Relaxed structures from a DFT study of C on O's site next to N on O's site in Ga2O3 (C2/m); at a 3-fold site of O

They can include metastable forms, forms that only their symmetry keeps from distorting, and reference structures, such as a clean host or a free molecule. Many lattices were held, and may come from another functional. Learned potentials proposed many of the starting structures, and made any amorphous part.

A supercell with the defect (1 C, 32 Ga, 1 N and 46 O atoms, charge +3), relaxed in r2SCAN:
80
Lattice="-7.5171 -1.5199 5.6388 -6.1283 7.5996 -0.0022 -4.7395 -7.5996 -5.6432" pbc="T T T"
O -8.871 -3.018 -5.263
Ga -6.94 -3.028 -4.57
Ga -6.959 -6.087 -4.533
O -5.038 -6.082 -4.208
O -11.176 -1.516 -4.244
Ga -4.01 -4.569 -3.969
Ga -10.149 -0.005 -3.96
Ga -10.198 -3.041 -3.946
O -7.394 -7.579 -3.38
O -7.338 -4.555 -3.444
O -7.308 -1.533 -3.409
O -9.683 -6.104 -2.233
O -9.676 -3.05 -2.186
O -3.54 -1.532 -2.21
O -9.63 -0.019 -2.186
O -9.665 3.037 -2.192
Ga -6.781 -4.594 -1.712
Ga -13.012 -3.039 -1.673
Ga -6.78 -1.535 -1.671
Ga -6.787 1.552 -1.71
Ga -12.971 -0.013 -1.648
O -11.951 -4.542 -1.461
O -11.981 -1.539 -1.372
O -11.946 1.489 -1.352
O -5.813 3.077 -1.414
O -5.824 -3.067 -1.345
O -5.843 0.018 -1.335
Ga -10.038 -4.599 -1.1
Ga -3.92 -3.032 -1.075
Ga -10.087 -1.541 -1.068
Ga -10.062 1.521 -1.092
Ga -9.982 -7.621 -1.048
Ga -3.935 -0.06 -1.002
O -8.147 -4.63 -0.437
O -8.143 4.628 -0.422
O -14.299 -3.067 -0.335
O -8.103 -1.556 -0.274
O -14.279 -0.013 -0.323
O -8.114 1.6 -0.334
O -2.068 -0.015 -0.2
O -10.217 -6.052 0.334
O -10.156 -0.026 0.319
O -4.132 1.542 0.289
O -10.154 -2.978 0.395
O -16.342 -1.545 0.361
O -4.118 -1.543 0.36
O -10.166 2.991 0.401
Ga -8.206 0.065 0.74
Ga -8.249 -3.231 0.833
Ga -8.274 3.236 0.86
Ga -14.485 1.48 1.035
Ga -14.48 -1.549 1.057
Ga -8.352 6.129 1.114
O -12.532 -4.573 1.347
O -6.454 -3.042 1.416
O -12.567 -1.534 1.385
O -12.57 1.55 1.373
O -6.474 3.011 1.407
Ga -11.624 0.014 1.487
O -6.48 -0.025 1.461
Ga -11.543 -3.052 1.656
Ga -5.417 -1.538 1.693
Ga -5.422 1.504 1.65
Ga -11.53 3.043 1.691
O -8.705 -4.547 2.146
O -14.853 -0.009 2.202
O -8.711 4.548 2.181
O -8.944 0.848 2.479
C -9.559 -0.225 3.073
N -10.829 -0.181 3.285
O -11.02 6.062 3.439
O -11.071 3.042 3.466
Ga -14.329 3.094 3.9
Ga -8.272 -1.438 4.128
Ga -8.092 1.503 4.223
O -13.386 4.65 4.163
O -7.126 -0.015 4.386
Ga -11.455 4.588 4.612
Ga -11.471 1.613 4.697
O -9.568 1.511 5.318

A supercell with the defect (1 C, 32 Ga, 1 N and 46 O atoms, charge +3), relaxed in HSE06:
80
Lattice="-7.5171 -1.5199 5.6388 -6.1283 7.5996 -0.0022 -4.7395 -7.5996 -5.6432" pbc="T T T"
O -8.871 -3.014 -5.246
Ga -6.931 -3.022 -4.565
Ga -6.958 -6.084 -4.52
O -5.03 -6.08 -4.212
O -11.174 -1.511 -4.248
Ga -4.013 -4.566 -3.973
Ga -10.151 -0.003 -3.963
Ga -10.21 -3.036 -3.946
O -7.376 -7.571 -3.365
O -7.309 -4.549 -3.442
O -7.277 -1.53 -3.408
O -9.71 -6.103 -2.242
O -9.708 -3.052 -2.185
O -3.567 -1.537 -2.211
O -9.654 -0.021 -2.19
O -9.693 3.035 -2.194
Ga -6.775 -4.59 -1.709
Ga -13.007 -3.043 -1.673
Ga -6.769 -1.532 -1.67
Ga -6.777 1.554 -1.708
Ga -12.964 -0.012 -1.636
O -11.964 -4.553 -1.459
O -11.989 -1.541 -1.373
O -11.951 1.492 -1.351
O -5.814 3.079 -1.412
O -5.829 -3.065 -1.339
O -5.842 0.021 -1.337
Ga -9.983 -7.619 -1.056
Ga -10.044 -4.605 -1.108
Ga -3.924 -3.031 -1.081
Ga -10.097 -1.542 -1.069
Ga -10.07 1.519 -1.097
Ga -3.933 -0.062 -1.005
O -8.15 -4.626 -0.452
O -8.147 4.623 -0.441
O -14.302 -3.068 -0.347
O -8.099 -1.554 -0.282
O -14.286 -0.01 -0.332
O -8.113 1.598 -0.344
O -2.075 -0.014 -0.184
O -10.21 -6.045 0.343
O -10.156 -0.026 0.314
O -4.136 1.551 0.298
O -10.147 -2.969 0.408
O -16.337 -1.548 0.37
O -4.118 -1.539 0.37
O -10.161 2.99 0.414
Ga -8.205 0.066 0.722
Ga -8.245 -3.24 0.821
Ga -8.273 3.252 0.845
Ga -14.479 1.475 1.039
Ga -14.473 -1.548 1.058
Ga -8.356 6.141 1.132
O -12.522 -4.569 1.341
O -6.452 -3.046 1.411
O -12.558 -1.529 1.368
O -6.481 -0.023 1.446
O -12.558 1.542 1.364
O -6.478 3.016 1.399
Ga -11.612 0.012 1.495
Ga -5.437 1.507 1.643
Ga -11.545 -3.045 1.653
Ga -5.429 -1.538 1.686
Ga -11.534 3.038 1.692
O -8.675 -4.55 2.142
O -14.826 -0.009 2.205
O -8.688 4.554 2.181
O -8.936 0.81 2.483
C -9.544 -0.241 3.09
N -10.816 -0.214 3.272
O -11.049 6.065 3.432
O -11.1 3.042 3.47
Ga -14.322 3.097 3.896
Ga -8.266 -1.433 4.168
Ga -8.097 1.496 4.233
O -13.396 4.654 4.168
O -7.126 -0.009 4.403
Ga -11.457 4.595 4.609
Ga -11.48 1.631 4.723
O -9.573 1.513 5.315

A supercell with the defect (1 C, 32 Ga, 1 N and 46 O atoms, charge +3), relaxed in PBEsol:
80
Lattice="-7.5171 -1.5199 5.6388 -6.1283 7.5996 -0.0022 -4.7395 -7.5996 -5.6432" pbc="T T T"
O -8.872 -3.017 -5.263
Ga -6.938 -3.028 -4.566
Ga -6.96 -6.087 -4.526
O -5.037 -6.081 -4.205
O -11.174 -1.514 -4.245
Ga -4.009 -4.568 -3.967
Ga -10.149 -0.004 -3.961
Ga -10.2 -3.039 -3.946
O -7.405 -7.578 -3.375
O -7.344 -4.554 -3.444
O -7.312 -1.533 -3.41
O -9.678 -6.102 -2.235
O -9.672 -3.049 -2.187
O -3.536 -1.533 -2.212
O -9.626 -0.02 -2.187
O -9.659 3.036 -2.192
Ga -6.78 -4.594 -1.714
Ga -13.016 -3.041 -1.677
Ga -6.776 -1.535 -1.675
Ga -6.785 1.552 -1.713
Ga -12.969 -0.014 -1.646
O -11.953 -4.544 -1.471
O -11.986 -1.542 -1.374
O -11.949 1.489 -1.351
O -5.817 3.079 -1.416
O -5.826 -3.067 -1.346
O -5.847 0.018 -1.33
Ga -9.98 -7.621 -1.054
Ga -10.039 -4.597 -1.103
Ga -3.921 -3.032 -1.08
Ga -10.091 -1.542 -1.072
Ga -10.065 1.519 -1.096
Ga -3.935 -0.059 -1.007
O -8.146 -4.63 -0.438
O -8.143 4.631 -0.425
O -14.3 -3.069 -0.336
O -8.102 -1.558 -0.277
O -14.279 -0.013 -0.321
O -8.113 1.6 -0.336
O -2.07 -0.013 -0.193
O -10.217 -6.05 0.333
O -10.155 -0.027 0.319
O -4.136 1.544 0.29
O -10.154 -2.978 0.393
O -16.341 -1.546 0.361
O -4.119 -1.543 0.358
O -10.165 2.988 0.4
Ga -8.199 0.063 0.733
Ga -8.246 -3.232 0.833
Ga -8.272 3.241 0.856
Ga -14.484 1.479 1.039
Ga -14.478 -1.55 1.058
Ga -8.353 6.133 1.12
O -12.528 -4.572 1.341
O -6.45 -3.045 1.416
O -12.564 -1.533 1.386
O -12.568 1.548 1.373
O -6.474 3.014 1.406
Ga -11.621 0.014 1.493
O -6.479 -0.026 1.468
Ga -11.543 -3.051 1.656
Ga -5.417 -1.539 1.692
Ga -5.427 1.506 1.651
Ga -11.528 3.04 1.692
O -8.712 -4.546 2.144
O -14.86 -0.01 2.202
O -8.721 4.549 2.179
O -8.946 0.84 2.48
C -9.553 -0.221 3.083
N -10.832 -0.189 3.288
O -11.012 6.061 3.437
O -11.067 3.041 3.467
Ga -14.328 3.097 3.895
Ga -8.276 -1.436 4.128
Ga -8.084 1.5 4.243
O -13.39 4.653 4.158
O -7.123 -0.018 4.391
Ga -11.459 4.589 4.609
Ga -11.476 1.615 4.699
O -9.569 1.51 5.321

A supercell with the defect (1 C, 32 Ga, 1 N and 46 O atoms, charge +3), relaxed in RPBE:
80
Lattice="-7.5171 -1.5199 5.6388 -6.1283 7.5996 -0.0022 -4.7395 -7.5996 -5.6432" pbc="T T T"
O -8.885 -3.026 -5.289
Ga -6.957 -3.035 -4.56
Ga -6.965 -6.088 -4.535
O -5.044 -6.081 -4.185
O -11.177 -1.521 -4.232
Ga -4.003 -4.57 -3.958
Ga -10.148 -0.006 -3.957
Ga -10.188 -3.048 -3.947
O -7.441 -7.586 -3.388
O -7.397 -4.561 -3.437
O -7.372 -1.539 -3.402
O -9.628 -6.103 -2.234
O -9.618 -3.045 -2.195
O -3.468 -1.522 -2.221
O -9.582 -0.02 -2.188
O -9.604 3.039 -2.193
Ga -6.786 -4.596 -1.717
Ga -13.03 -3.036 -1.677
Ga -6.79 -1.541 -1.677
Ga -12.979 -0.015 -1.662
Ga -6.793 1.549 -1.718
O -11.939 -4.528 -1.477
O -5.814 -3.069 -1.363
O -11.982 -1.54 -1.375
O -11.943 1.485 -1.354
O -5.816 3.077 -1.428
O -5.85 0.012 -1.33
Ga -9.974 -7.626 -1.06
Ga -10.025 -4.589 -1.106
Ga -3.907 -3.029 -1.084
Ga -10.082 -1.542 -1.08
Ga -10.053 1.519 -1.098
Ga -3.93 -0.055 -1.018
O -8.134 -4.63 -0.418
O -8.129 4.629 -0.399
O -14.293 -3.071 -0.318
O -8.097 -1.563 -0.259
O -14.266 -0.017 -0.31
O -8.103 1.596 -0.321
O -2.052 -0.012 -0.216
O -10.234 -6.053 0.32
O -16.357 -1.548 0.348
O -4.126 -1.547 0.343
O -10.16 -0.034 0.327
O -4.141 1.535 0.278
O -10.165 -2.977 0.385
O -10.173 2.981 0.388
Ga -8.195 0.057 0.753
Ga -8.257 -3.224 0.86
Ga -8.279 3.221 0.885
Ga -14.5 1.482 1.046
Ga -14.495 -1.554 1.066
Ga -8.352 6.122 1.108
O -12.541 -4.577 1.361
O -6.452 -3.046 1.428
O -12.582 -1.541 1.422
O -12.585 1.553 1.393
O -6.476 3.004 1.43
Ga -11.641 0.012 1.478
O -6.484 -0.034 1.508
Ga -11.539 -3.058 1.66
Ga -5.402 -1.545 1.699
Ga -5.412 1.499 1.658
Ga -11.52 3.04 1.691
O -8.772 -4.542 2.156
O -14.915 -0.011 2.207
O -8.769 4.541 2.186
O -8.963 0.903 2.476
C -9.569 -0.184 3.051
N -10.844 -0.142 3.297
O -10.959 6.052 3.435
O -11.006 3.039 3.453
Ga -14.339 3.093 3.899
Ga -8.288 -1.439 4.065
O -13.386 4.654 4.124
Ga -8.066 1.511 4.251
O -7.123 -0.026 4.367
Ga -11.456 4.579 4.602
Ga -11.46 1.593 4.654
O -9.556 1.507 5.328
